Relaxed structures: Cd2AsBr

One point defect at a time was put into Cd2AsBr: Br vacancy; As-on-Cd antisite (4-fold site). The perfect cell has 36 atoms. Its lattice was held, and the atoms relaxed.

Cd2AsBr (P3m1), relaxed in PBEsol (VASP):
{"group": "P3m1", "cell": {"a": 4.163, "c": 7.058}, "sites": [["As", "1a", 0, 0, 0.5437], ["Br", "1c", "2/3", "1/3", 0.9935], ["Cd", "1b", "1/3", "2/3", 0.7403], ["Cd", "1c", "2/3", "1/3", 0.3739]]}

A neutral Br vacancy in Cd2AsBr (P3m1), 36-atom cell, relaxed in PBEsol (VASP):
{"group": "R3m", "cell": {"a": 12.489, "c": 21.174}, "sites": [["As", "9b", 0.2153, 0.1076, 0.2676], ["As", "9b", 0.2155, 0.1078, 0.9209], ["As", "9b", 0.218, 0.436, 0.2669], ["Br", "3a", 0, 0, 0.1117], ["Br", "3a", 0, 0, 0.4521], ["Br", "18c", 0.006, 0.3382, 0.7792], ["Cd", "3a", 0, 0, 0.3273], ["Cd", "3a", 0, 0, 0.6401], ["Cd", "3a", 0, 0, 0.9852], ["Cd", "9b", 0.094, 0.547, 0.5324], ["Cd", "9b", 0.1094, 0.2188, 0.1976], ["Cd", "9b", 0.1105, 0.2211, 0.5348], ["Cd", "18c", 0.007, 0.3398, 0.6523]]}

A neutral As-on-Cd antisite (4-fold site) in Cd2AsBr (P3m1), 36-atom cell, relaxed in PBEsol (VASP):
{"group": "R3m", "cell": {"a": 12.489, "c": 21.174}, "sites": [["As", "3a", 0, 0, 0.984], ["As", "9b", 0.2013, 0.1006, 0.9268], ["As", "9b", 0.2171, 0.4343, 0.9387], ["As", "9b", 0.221, 0.1105, 0.5944], ["Br", "3a", 0, 0, 0.1315], ["Br", "3a", 0, 0, 0.441], ["Br", "3a", 0, 0, 0.779], ["Br", "18c", 0.0024, 0.3335, 0.4468], ["Cd", "3a", 0, 0, 0.3139], ["Cd", "3a", 0, 0, 0.6541], ["Cd", "9b", 0.0971, 0.5485, 0.524], ["Cd", "9b", 0.1052, 0.2104, 0.5251], ["Cd", "9b", 0.1079, 0.2157, 0.2067], ["Cd", "18c", 0.0125, 0.3351, 0.6524]]}
